Relaxed structures: amorphous SiO2/HfO2 with an oxide layer of 75% Ac and 25% Ti

Each slab has the added oxide between SiO2 below and HfO2 above. Learned potentials melted, quenched and relaxed it. DFT then relaxed only its middle, for up to 12 steps.

A slab (Ac6Hf24O109Si24Ti2), relaxed in r2SCAN:
165
Lattice="10.5 0 0 0 10.5 0 0 0 30" pbc="T T F"
O 0.84 8.941 5.398
O 9.098 7.178 5.64
O 5.346 7.885 5.717
O 3.725 9.862 5.661
O 8.989 4.465 5.902
O 6.382 10.398 5.852
O 1.665 0.791 5.965
O 8.192 1.866 6.058
O 2.261 3.598 6.129
O 4.191 5.452 6.093
O 6.791 5.821 6.118
Si 2.143 9.735 6.102
Si 9.937 8.491 6.177
Si 5.168 9.394 6.285
O 8.937 9.77 6.266
Si 8.383 5.905 6.387
Si 5.375 6.476 6.516
Si 7.77 0.373 6.566
Si 1.586 2.216 6.727
Si 9.028 3.075 6.754
O 0.037 2.566 6.933
Si 2.922 4.879 6.921
O 1.899 6.135 7.16
O 2.336 8.826 7.463
O 10.449 7.977 7.631
Si 1.474 7.513 7.94
O 5.347 9.317 7.913
O 8.534 5.994 8.012
O 2.355 1.893 8.113
O 5.153 6.781 8.113
O 7.542 0.557 8.161
O 8.458 3.424 8.252
O 3.437 4.273 8.352
Si 5.214 8.133 9.028
Si 8.52 4.809 9.122
Si 2.932 2.97 9.167
O 1.675 7.513 9.562
Si 7.757 0.461 9.737
O 6.637 7.856 9.774
O 4.088 2.267 9.991
O 1.734 3.496 10.148
O 9.868 4.678 10.057
O 7.238 4.89 10.091
O 4.079 8.342 10.097
O 8.687 9.632 10.202
O 8.188 1.844 10.393
O 6.46 10.326 10.546
Si 2.638 8.032 10.797
Si 7.3 8.92 10.754
Si 0.433 3.875 11.022
O 2.32 9.54 11.509
Si 4.475 2.344 11.551
O 10.352 2.437 11.622
O 5.883 3.12 11.594
Si 6.896 4.355 11.575
Si 8.747 2.219 11.881
O 2.744 6.964 11.951
O 4.547 0.788 12.063
O 7.281 8.31 12.241
O 8.192 3.697 12.288
O 0.693 4.736 12.36
O 6.351 5.679 12.374
O 3.498 3.176 12.496
Si 3.346 10.276 12.608
O 8.485 1.042 12.922
Si 7.176 6.897 13.106
O 8.667 6.413 13.394
O 4.132 9.145 13.429
O 2.449 0.782 13.52
Ac 0.079 0.061 13.684
Si 0.781 4.96 13.964
Ac 3.81 6.689 14.017
O 0.569 6.57 14.308
Ac 6.304 10.215 14.302
Hf 3.383 2.648 14.437
O 6.306 7.307 14.381
O 2.295 4.671 14.477
O 9.384 8.686 14.5
Si 9.54 7.103 14.63
O 10.208 4.136 14.864
O 5.009 1.635 14.979
O 4.623 4.07 15.495
O 2.002 2.402 15.815
O 10.17 0.773 15.857
O 7.468 1.414 15.863
O 8.969 6.475 16.008
O 5.318 9.198 16.179
Hf 6.035 2.843 16.437
O 2.4 10.239 16.526
Hf 9.366 4.427 16.646
O 3.575 7.081 16.567
O 7.323 4.405 16.671
Ac 6.613 7.074 16.937
Ti 1.251 1.061 16.977
Ti 8.663 0.9 17.12
Ac 2.799 4.48 17.214
Hf 3.716 8.925 17.291
O 9.511 2.626 17.587
O 7.896 9.846 17.746
O 0.356 5.214 17.77
O 4.798 2.773 17.964
O 0.164 0.059 18.196
O 1.795 2.297 18.373
O 7.224 1.912 18.592
O 5.257 8.925 18.794
O 8.032 7.307 18.87
O 5.564 5.806 19.096
O 2.611 9.234 19.17
O 2.478 5.765 19.28
Hf 0.475 5.649 19.74
Hf 7.473 9.23 19.677
Hf 5.596 2.248 19.768
O 9.076 4.871 19.8
Hf 0.579 9.526 19.818
O 3.928 0.982 20.133
Ac 9.196 2.349 20.124
Hf 2.433 2.292 20.233
Hf 7.342 5.855 20.154
O 9.15 10.083 20.201
O 3.927 3.634 20.355
Hf 4.04 5.729 20.44
Hf 4.23 9.39 20.426
O 0.529 7.525 20.497
O 6.28 0.28 20.641
O 0.979 3.873 20.7
O 6.585 3.873 20.701
O 1.102 0.715 20.756
O 6.624 7.628 20.846
O 3.933 7.558 21.025
O 2.511 2.249 22.367
O 7.76 2.26 22.359
O 7.763 5.746 22.358
O 2.513 5.755 22.366
O 7.758 9.248 22.358
O 2.51 9.251 22.366
O 5.234 2.253 22.553
O 10.486 2.253 22.553
O 5.237 5.752 22.551
O 10.489 5.754 22.558
O 5.232 9.253 22.554
O 10.483 9.253 22.553
Hf 1.103 0.503 22.849
Hf 6.349 0.503 22.842
Hf 1.106 4.003 22.849
Hf 6.357 4.003 22.844
Hf 6.352 7.503 22.841
Hf 1.105 7.504 22.851
Hf 3.771 2.251 23.949
Hf 9.018 2.252 23.943
Hf 3.773 5.751 23.947
Hf 9.018 5.75 23.945
Hf 3.768 9.251 23.95
Hf 9.016 9.251 23.942
O 2.477 0.501 24.321
O 7.726 0.504 24.307
O 2.482 4.004 24.319
O 7.729 4.005 24.32
O 2.479 7.504 24.322
O 7.727 7.5 24.311
O 4.919 0.502 24.374
O 10.166 0.502 24.371
O 4.924 4.002 24.372
O 10.171 4.001 24.373
O 4.922 7.501 24.37
O 10.168 7.504 24.374

A slab (Ac6Hf24O109Si24Ti2), relaxed in r2SCAN:
165
Lattice="10.5 0 0 0 10.5 0 0 0 30" pbc="T T F"
O 9.739 0.756 5.354
O 1.187 9.284 5.483
O 9.006 8.667 5.681
O 8.738 3.546 5.78
O 8.251 6.157 5.765
Si 10.173 9.781 5.94
O 2.245 6.961 6.14
O 3.973 8.956 6.082
O 6.047 0.08 6.198
Si 9.345 2.083 6.264
O 5.645 2.652 6.29
O 3.972 4.904 6.289
O 6.487 8.022 6.351
Si 2.411 8.58 6.355
Si 8.047 7.609 6.478
Si 8.325 4.835 6.702
O 3.032 2.526 6.808
Si 5.438 9.182 6.758
O 0.265 2.458 6.93
Si 4.377 3.445 6.921
Si 6.451 1.424 7.002
O 8.058 1.578 7.124
Si 2.793 5.747 7.069
O 1.712 4.614 7.54
O 6.914 4.845 7.549
Si 1.647 2.975 7.562
O 10.213 9.863 7.561
O 9.506 5.06 7.815
O 2.159 9.079 7.891
O 8.411 7.379 8.087
O 3.34 6.514 8.381
O 5.422 9.258 8.401
O 5.941 1.275 8.535
O 4.755 3.789 8.482
O 0.404 7.352 8.484
Si 0.667 8.96 8.505
Si 9.608 6.411 8.713
Si 6.05 4.673 8.93
O 1.731 2.239 8.992
Si 5.945 10.417 9.362
O 6.968 3.649 9.831
O 5.85 5.916 9.903
O 7.518 10.231 9.87
O 0.544 9.514 10
O 9.54 5.946 10.297
Si 1.646 2.6 10.559
O 5.151 0.129 10.805
O 0.414 3.634 10.86
O 5.66 8.226 10.899
O 3.048 3.113 11.2
Si 7.908 0.323 11.312
Si 5.916 6.688 11.3
Si 0.494 10.357 11.344
O 1.357 1.203 11.36
Si 7.064 3.311 11.381
Si 9.843 4.733 11.403
O 9.45 0.22 11.656
O 7.36 1.759 11.655
O 8.445 4.034 11.888
Si 5.604 9.477 11.868
O 5.581 3.534 12.095
O 7.277 6.598 12.133
O 4.632 6.375 12.279
O 7.184 9.796 12.405
Si 4.022 3.19 12.481
O 0.825 9.341 12.537
O 10.456 5.54 12.679
Ac 9.253 7.701 12.769
O 4.845 9.294 13.239
O 3.795 1.899 13.454
O 3.457 4.404 13.457
Si 4.41 5.707 13.72
Ac 2.61 8.973 14.007
O 5.771 5.276 14.442
O 3.478 6.694 14.656
O 5.968 1.639 14.92
O 7.93 7.532 14.877
O 0.435 7.59 14.897
Si 4.35 1.575 14.979
O 8.844 4.832 15.039
Ac 0.725 5.182 15.071
Ti 7.396 5.819 15.197
Ac 6.507 9.63 15.216
O 3.791 0.08 15.374
O 3.876 2.44 16.272
O 5.399 7.723 16.448
Ti 3.631 7.098 16.624
O 2.39 8.483 16.585
O 6.827 5.377 16.914
O 2.507 5.62 16.929
Hf 0.277 8.185 16.861
O 9.602 9.747 17.062
O 6.245 0.27 17.178
Ac 6.243 2.835 17.173
O 10.262 6.348 17.41
Ac 3.078 0.421 17.957
Hf 6.314 6.832 18.185
O 4.277 6.624 18.435
O 0.835 1.334 18.523
O 8.486 3.513 18.622
O 7.495 8.5 18.62
O 4.42 3.921 18.733
O 0.915 9.002 18.726
O 1.044 4.127 18.852
Hf 2.848 5.099 18.9
O 4.587 9.176 18.919
Hf 9.914 0.056 19.002
Hf 9.661 5.134 19.012
Hf 6.363 10.233 19.081
O 8.024 0.904 19.242
O 5.279 1.441 19.247
O 7.909 6.06 19.214
O 2.5 6.71 20.146
O 2.831 1.594 20.209
Hf 1.108 2.587 20.294
O 6.018 6.934 20.317
Hf 8.255 2.624 20.411
Hf 4.491 2.821 20.437
O 9.987 6.698 20.357
Hf 4.242 7.893 20.381
Hf 8.019 7.691 20.471
Hf 0.994 8.035 20.485
O 9.983 1.444 20.654
O 9.682 9.231 20.733
O 6.399 3.52 20.86
O 9.754 4.011 20.856
O 2.807 4.076 20.853
O 6.476 9.353 20.947
O 2.715 9.169 20.953
O 1.03 2.8 22.539
O 4.555 2.801 22.542
O 8.043 2.798 22.545
O 8.055 8.05 22.54
O 1.045 8.051 22.538
O 4.564 8.053 22.535
O 1.046 0.079 22.73
O 4.55 0.08 22.729
O 8.048 0.08 22.737
O 1.047 5.326 22.737
O 4.553 5.327 22.738
O 8.048 5.329 22.743
Hf 2.797 4.22 23.022
Hf 6.3 4.215 23.031
Hf 9.794 4.214 23.028
Hf 2.799 9.469 23.015
Hf 6.301 9.465 23.019
Hf 9.796 9.465 23.021
Hf 1.042 1.552 24.122
Hf 4.547 1.551 24.123
Hf 8.045 1.552 24.13
Hf 1.051 6.803 24.123
Hf 4.555 6.806 24.123
Hf 8.053 6.805 24.13
O 2.795 0.411 24.54
O 6.292 0.405 24.546
O 9.797 0.406 24.548
O 6.294 2.848 24.508
O 9.788 2.849 24.506
O 2.789 2.85 24.489
O 2.801 5.664 24.546
O 2.806 8.104 24.486
O 6.305 8.102 24.498
O 9.801 8.101 24.5
O 6.3 5.66 24.555
O 9.804 5.658 24.552

A slab (Ac6Hf24O109Si24Ti2), relaxed in r2SCAN:
165
Lattice="10.5 0 0 0 10.5 0 0 0 29" pbc="T T F"
O 8.508 2.124 5.098
O 2.84 7.321 5.148
O 8 7.351 5.109
O 0.157 7.94 5.065
O 0.565 1.267 5.252
O 5.884 2.443 5.337
O 5.411 6.386 5.313
O 2.162 9.77 5.262
O 3.276 1.653 5.468
O 7.429 4.682 5.466
O 9.048 9.944 5.463
Si 1.643 8.293 5.645
Si 9.534 1 5.731
Si 9.2 8.319 5.715
Si 7.337 3.072 5.771
Si 6.974 6.236 5.784
Si 1.981 0.748 5.877
Si 3.934 6.487 6.007
O 3.195 5.057 6.232
Si 4.66 1.943 6.287
O 4.979 0.571 7.103
O 1.437 8.235 7.242
O 9.583 1.3 7.334
O 9.196 7.953 7.317
O 7.467 2.858 7.379
O 4.41 3.12 7.376
O 7.012 6.582 7.386
O 4.149 7.168 7.449
O 1.915 0.639 7.523
Si 3.121 4.091 7.52
O 1.792 3.168 7.652
O 7.395 0.229 7.949
Si 8.22 1.629 8.137
Si 8.152 7.243 8.346
Si 5.835 0.018 8.356
Si 1.863 1.843 8.614
O 5.488 9.003 8.734
Si 1.668 7.866 8.782
O 3.27 4.96 8.886
Si 4.576 7.7 8.863
O 8.663 5.853 9.089
O 3.12 8.297 9.419
O 3.198 1.848 9.468
O 5.612 0.974 9.632
O 0.602 2.125 9.557
O 8.508 2.095 9.64
O 7.805 8.181 9.63
O 0.762 7.059 9.682
O 5.138 6.506 9.773
O 5.161 3.62 10.021
Si 4.368 5.057 10.111
Si 4.608 2.111 10.185
Si 9.836 2.541 10.471
Si 8.662 5.416 10.682
O 9.778 4.137 10.84
O 9.467 9.533 11.024
O 1.433 10.366 10.96
Si 8.5 8.254 11.145
O 7.306 5.008 11.396
O 9.198 6.805 11.439
O 3.79 5.213 11.571
Si 0.044 0.013 11.739
O 4.289 1.707 11.7
O 9.981 1.576 11.773
Ac 3.263 9.35 11.987
O 7.467 8.562 12.355
O 6.106 0.265 12.782
Ac 1.716 5.385 12.943
O 1.683 7.922 13.076
Si 4.946 1.336 13.154
O 0.21 10.086 13.294
Ac 5.895 4.988 13.441
O 5.087 8.393 13.371
Si 6.455 9.27 13.422
O 3.711 0.521 13.885
O 5.137 2.655 13.993
Si 0.698 8.747 14.114
O 3.587 5.842 14.35
O 2.207 3.525 14.649
O 0.028 5.267 14.681
O 9.976 7.85 14.654
O 6.839 9.505 14.969
O 7.816 3.571 15.086
Hf 3.289 1.934 15.449
O 1.599 9.22 15.359
O 6.563 5.946 15.499
Ac 10.3 2.916 15.671
Ac 4.209 8.569 15.892
O 9.412 0.236 16.038
Ti 10.256 6.519 15.96
Hf 3.11 5.054 16.139
O 1.58 1.218 16.181
Ti 7.436 4.689 16.384
O 4.275 3.435 16.531
O 1.553 6.415 16.515
O 4.485 0.944 16.692
Hf 7.675 9.91 16.824
O 9.197 5.241 16.984
Hf 0.567 10.112 17.002
O 4.191 6.474 17.059
O 8.146 8.089 17.235
O 1.836 3.921 17.41
O 0.054 8.038 17.437
O 5.779 8.989 17.635
O 9.449 2.717 17.9
O 6.465 4.014 17.86
O 2.457 9.101 17.851
Hf 5.168 2.318 18.069
O 6.745 0.876 18.294
Hf 1.725 7.208 18.493
O 9.151 10.156 18.516
O 0.959 0.663 18.876
Hf 9.101 8.02 18.988
Ac 5.557 6.109 19.125
Hf 9.275 4.531 19.179
O 0.474 5.669 19.163
Hf 2.155 4.173 19.314
O 3.061 5.946 19.297
O 8.161 6.162 19.319
O 4.223 0.767 19.357
Hf 9.486 1.505 19.405
Hf 5.779 9.867 19.385
O 4.044 3.356 19.547
Hf 2.582 10.184 19.527
O 0.43 3.11 19.948
O 0.695 8.378 19.872
O 4.123 8.636 19.912
O 7.373 8.629 19.916
O 8.049 2.991 19.959
O 2.354 4.554 21.536
O 5.851 4.561 21.533
O 9.353 4.555 21.531
O 2.355 9.803 21.535
O 5.852 9.81 21.531
O 9.349 9.806 21.532
O 2.352 2.025 21.727
O 5.851 2.033 21.725
O 9.353 2.028 21.727
O 2.352 7.275 21.729
O 5.852 7.283 21.732
O 9.352 7.278 21.722
Hf 0.603 3.142 22.017
Hf 4.101 3.146 22.017
Hf 7.603 3.147 22.014
Hf 0.603 8.392 22.014
Hf 4.101 8.395 22.019
Hf 7.603 8.397 22.015
Hf 2.352 0.556 23.119
Hf 5.851 0.56 23.115
Hf 9.351 0.557 23.117
Hf 2.351 5.806 23.12
Hf 5.851 5.809 23.12
Hf 9.351 5.808 23.114
O 0.602 1.704 23.546
O 4.101 1.705 23.543
O 7.601 1.707 23.54
O 0.602 4.512 23.488
O 4.103 4.514 23.491
O 7.602 4.514 23.488
O 0.599 6.955 23.543
O 4.1 6.955 23.547
O 7.605 6.957 23.542
O 0.6 9.762 23.485
O 4.103 9.764 23.492
O 7.602 9.764 23.49

A slab (Ac6Hf24O109Si24Ti2), relaxed in r2SCAN:
165
Lattice="10.5 0 0 0 10.5 0 0 0 30" pbc="T T F"
O 2.934 7.616 5.213
O 2.021 5.082 5.366
O 2.283 10.496 5.581
O 10.009 3.853 5.731
O 4.697 5.555 5.771
Si 3.159 6.142 5.896
O 1.854 2.555 5.986
O 7.084 4.106 5.987
Si 2.674 8.983 6.094
Si 1.091 3.98 6.164
O 6.705 0.15 6.345
O 9.384 10.019 6.541
Si 2.622 1.268 6.564
O 4.266 1.364 6.552
Si 8.585 3.684 6.578
Si 6.032 5.204 6.661
O 4.204 9.258 6.672
O 8.49 2.088 6.921
O 6.965 6.523 6.914
O 1.292 8.655 6.926
Si 5.177 0.056 6.951
Si 8.154 0.487 7.072
O 9.471 7.399 7.144
Si 10.236 8.835 7.337
O 2.877 6.383 7.484
O 1.141 4.42 7.731
O 8.774 4.814 7.758
Si 8.352 6.4 7.777
O 2.164 1.002 8.124
O 5.543 4.683 8.134
Si 2.068 5.465 8.547
O 5.476 10.496 8.514
O 8.065 0.122 8.65
O 10.206 9.215 8.918
O 7.948 6.685 9.296
Si 9.43 0.005 9.531
O 10.463 1.213 9.486
O 3.296 4.888 9.465
O 1.042 6.317 9.524
Si 1.603 1.38 9.615
Si 4.842 4.407 9.591
Si 5.542 9.767 9.941
O 4.893 2.856 10.146
O 1.795 2.8 10.242
O 4.183 8.898 10.202
O 6.824 8.807 10.257
O 2.308 0.253 10.569
Si 7.939 7.642 10.577
O 5.75 5.218 10.678
Si 0.559 7.147 10.883
O 9.521 7.778 10.905
O 8.82 10.336 10.986
O 5.549 0.432 11.081
O 1.626 8.362 11.122
Si 2.908 9.368 11.126
Si 5.1 1.956 11.49
O 7.239 6.958 11.903
Si 6.685 5.417 11.977
O 7.962 4.415 12.146
Ac 1.198 3.971 12.236
O 0.618 6.247 12.185
O 6.321 2.487 12.4
Si 8.979 0.319 12.496
O 3.867 1.838 12.542
O 3.388 4.706 12.488
O 8.945 2.007 12.559
O 3.434 9.371 12.668
O 10.462 0.018 13.018
Si 7.716 3.022 13.001
O 5.866 5.29 13.36
O 7.786 10.257 13.394
Ac 5.813 9.005 13.632
Si 4.278 5.031 13.742
Ac 1.391 8.912 14.073
Ti 3.797 1.802 14.397
O 3.928 6.509 14.374
O 7.769 3.126 14.596
O 0.475 3.806 14.595
O 2.236 1.091 14.774
O 4.253 3.699 14.775
O 5.139 0.771 15.116
Ac 10.095 1.656 15.066
O 1.47 6.86 15.349
O 8.174 7.606 15.596
O 9.982 9.686 15.615
O 5.751 8.792 15.973
Ti 3.161 6.73 16.077
Si 9.015 8.723 16.432
Ac 0.09 5.177 16.454
Ac 6.245 3.62 16.573
O 5.201 5.976 16.659
O 3.097 8.406 16.811
Hf 6.66 7.219 17.028
Hf 5.865 0.071 17.057
O 9.853 2.705 17.113
O 2.582 5.369 17.171
O 7.4 1.382 17.316
O 7.889 5.502 17.274
O 7.774 9.32 17.456
O 4.63 1.741 17.662
O 9.836 8.037 17.654
Hf 8.814 2.143 18.612
O 5.036 9.646 18.632
Hf 3.175 8.826 18.8
O 2.171 3.51 18.97
O 7.356 3.456 18.98
Hf 3.293 5.443 19.049
O 9.947 4.198 19.122
O 4.502 7.054 19.101
O 1.896 7.183 19.12
O 7.101 7.276 19.099
O 2.287 0.185 19.216
O 9.591 0.288 19.199
Hf 3.525 2.028 19.277
Hf 8.281 5.313 19.287
Hf 8.835 8.801 19.292
O 4.664 4.022 19.735
O 9.424 6.94 19.881
O 0.18 8.956 20.547
Hf 0.667 0.383 20.634
Hf 0.846 3.731 20.598
Hf 5.717 7.774 20.594
O 7.13 9.584 20.577
O 2.343 5.388 20.83
Hf 0.751 7.015 20.76
O 4.682 1.647 20.921
O 3.612 8.68 20.89
O 2.065 2.024 20.978
O 9.938 2.113 20.954
O 7.556 4.928 21.113
Hf 5.831 3.964 21.449
O 10.345 5.31 21.425
O 5.067 6.062 21.734
Hf 6.029 0.328 21.828
O 6.962 2.262 21.98
O 7.499 7.341 22.156
O 1.974 0.036 22.439
O 5.501 8.727 22.441
O 9.985 0.011 22.563
O 1.609 3.891 22.565
O 1.828 7.151 22.579
Hf 3.185 1.899 22.701
Hf 8.824 5.579 22.819
O 9.87 7.369 22.817
Hf 8.791 1.756 22.854
O 4.233 3.718 22.854
Hf 3.128 5.512 22.879
Hf 3.416 8.936 22.888
O 4.412 0.36 23.126
O 9.479 3.675 23.058
O 7.484 0.172 23.222
Hf 8.487 8.879 23.224
O 6.915 5.092 23.599
Hf 6.041 6.956 23.678
O 4.046 7.102 23.939
Hf 0.792 0.109 24.152
Hf 0.616 3.724 24.259
Hf 0.731 7.262 24.278
O 2.004 1.941 24.364
O 10 1.759 24.546
O 2.085 8.987 24.518
O 1.997 5.366 24.587
O 10.021 5.55 24.599
O 7.317 8.082 24.629
O 10.058 9.019 24.703

A slab (Ac6Hf24O109Si24Ti2), relaxed in r2SCAN:
165
Lattice="10.5 0 0 0 10.5 0 0 0 30" pbc="T T F"
O 0.076 7.246 5.33
O 2.615 6.814 5.506
O 3.907 4.44 5.91
O 7.717 6.801 5.859
O 5.443 2.107 5.996
O 6.523 4.466 6.047
O 1.752 9.341 5.972
O 5.176 6.732 6.148
Si 1.427 7.761 6.081
O 3.986 0.092 6.156
Si 3.738 6.014 6.338
Si 9.23 7.217 6.259
O 6.92 10.473 6.342
O 9.103 8.836 6.445
Si 5.208 3.607 6.473
Si 6.545 5.991 6.615
Si 5.449 0.635 6.676
Si 2.524 10.424 6.903
O 1.488 1.186 7.129
Si 8.323 10.082 7.112
O 9.348 0.839 7.315
O 10.342 3.313 7.343
O 9.539 5.99 7.303
O 1.266 7.563 7.698
Si 0.108 1.765 7.824
O 3.376 6.123 7.923
O 5.057 3.62 8.09
Si 10.142 4.735 8.124
O 5.37 0.556 8.295
O 6.45 5.825 8.266
O 2.964 9.984 8.422
O 7.96 9.428 8.539
O 1.083 5.178 8.734
Si 2.001 6.512 8.694
Si 5.653 4.68 9.153
Si 4.172 0.146 9.301
O 0.278 1.575 9.44
O 9.222 4.46 9.427
O 3.707 1.626 9.936
O 4.28 4.53 10.039
Si 8.261 9.794 10.077
O 2.399 6.576 10.274
O 8.379 0.954 10.358
O 6.668 4.595 10.438
O 4.664 9.549 10.353
O 9.872 9.635 10.379
Si 10.049 0.763 10.637
Si 3.617 3.134 10.671
O 2.09 3.711 10.764
O 5.725 7.101 10.805
Si 9.311 5.115 10.947
O 8.314 6.423 11.021
O 7.168 9.243 11.097
Si 1.788 5.295 11.203
O 0.25 5.729 11.185
Si 5.647 8.669 11.292
Si 6.804 6.004 11.396
Ac 7.169 2.549 12.046
O 4.478 3.006 12.02
O 10.458 1.123 12.13
O 8.998 4.051 12.083
O 2.231 5.314 12.732
O 5.14 8.612 12.81
O 5.396 0.781 12.916
O 6.471 5.681 12.906
Ac 4.117 6.386 13.592
Si 9.941 0.95 13.731
O 8.559 1.781 13.875
Ti 4.629 2.383 13.868
O 9.563 9.881 13.985
O 6.169 3.248 14.156
Ti 5.172 10.088 14.226
O 3.037 10.126 14.273
O 3.069 3.011 14.394
O 2.169 7.474 14.578
O 0.524 1.664 14.688
Ac 0.789 4.18 14.729
O 6.97 9.824 14.791
O 8.436 7.562 14.963
Si 8.494 9.143 15.036
Si 2.659 8.842 15.2
O 4.924 1.092 15.379
O 4.314 8.563 15.56
Ac 7.306 5.532 15.659
O 4.873 6.123 15.902
Ac 7.349 1.746 16.111
Ac 2.54 1.37 16.268
O 9.167 4.03 16.451
O 8.968 9.729 16.497
O 1.984 3.802 16.62
O 2.019 9.344 16.6
O 5.991 3.626 16.688
Si 4.731 7.482 16.742
O 6.167 7.992 17.249
O 3.697 7.612 18.005
O 3.866 2.488 18.268
O 7.406 5.345 18.334
O 0.634 0.123 18.424
O 7.394 0.177 18.394
O 0.428 2.727 18.403
O 7.638 2.758 18.44
Hf 9.316 4.003 18.517
O 3.986 5.062 18.533
O 0.553 5.287 18.452
Hf 9.323 9.524 18.457
O 4.079 10.227 18.533
Hf 5.659 3.847 18.564
Hf 2.218 3.914 18.606
Hf 2.171 9.161 18.709
O 0.236 8.106 18.8
Hf 5.97 9.259 18.862
O 7.964 8.236 19.253
Hf 3.962 6.481 19.945
Hf 3.974 1.28 19.953
Hf 0.492 1.454 20.003
Hf 7.555 1.477 20.03
Hf 0.614 6.511 19.985
Hf 7.352 6.479 19.979
O 5.706 2.44 20.083
O 2.338 7.72 20.135
O 5.595 7.698 20.066
O 2.261 2.493 20.186
O 9.257 0.039 20.336
O 9.277 2.644 20.28
O 9.227 5.521 20.324
O 2.221 5.213 20.429
O 5.741 5.194 20.431
O 2.249 10.439 20.411
O 5.806 10.476 20.505
O 0.497 1.142 22.115
O 3.987 1.142 22.115
O 7.493 1.137 22.113
O 0.5 6.389 22.096
O 3.983 6.39 22.097
O 7.493 6.383 22.094
O 0.495 3.86 22.308
O 3.995 3.861 22.308
O 7.494 3.855 22.299
O 0.498 9.114 22.298
O 3.993 9.114 22.298
O 7.495 9.11 22.291
Hf 2.244 4.977 22.587
Hf 5.745 4.971 22.582
Hf 9.245 4.971 22.582
Hf 2.245 10.233 22.595
Hf 5.745 10.227 22.59
Hf 9.246 10.227 22.591
Hf 0.495 2.39 23.702
Hf 3.995 2.391 23.701
Hf 7.495 2.388 23.698
Hf 0.497 7.637 23.683
Hf 3.993 7.639 23.683
Hf 7.495 7.636 23.677
O 5.743 6.343 24.048
O 9.246 6.34 24.05
O 2.244 1.095 24.078
O 5.745 1.092 24.068
O 9.245 1.09 24.07
O 2.245 3.539 24.121
O 5.748 3.537 24.12
O 9.241 3.535 24.119
O 2.243 6.345 24.061
O 2.245 8.787 24.114
O 5.747 8.783 24.11
O 9.244 8.78 24.108
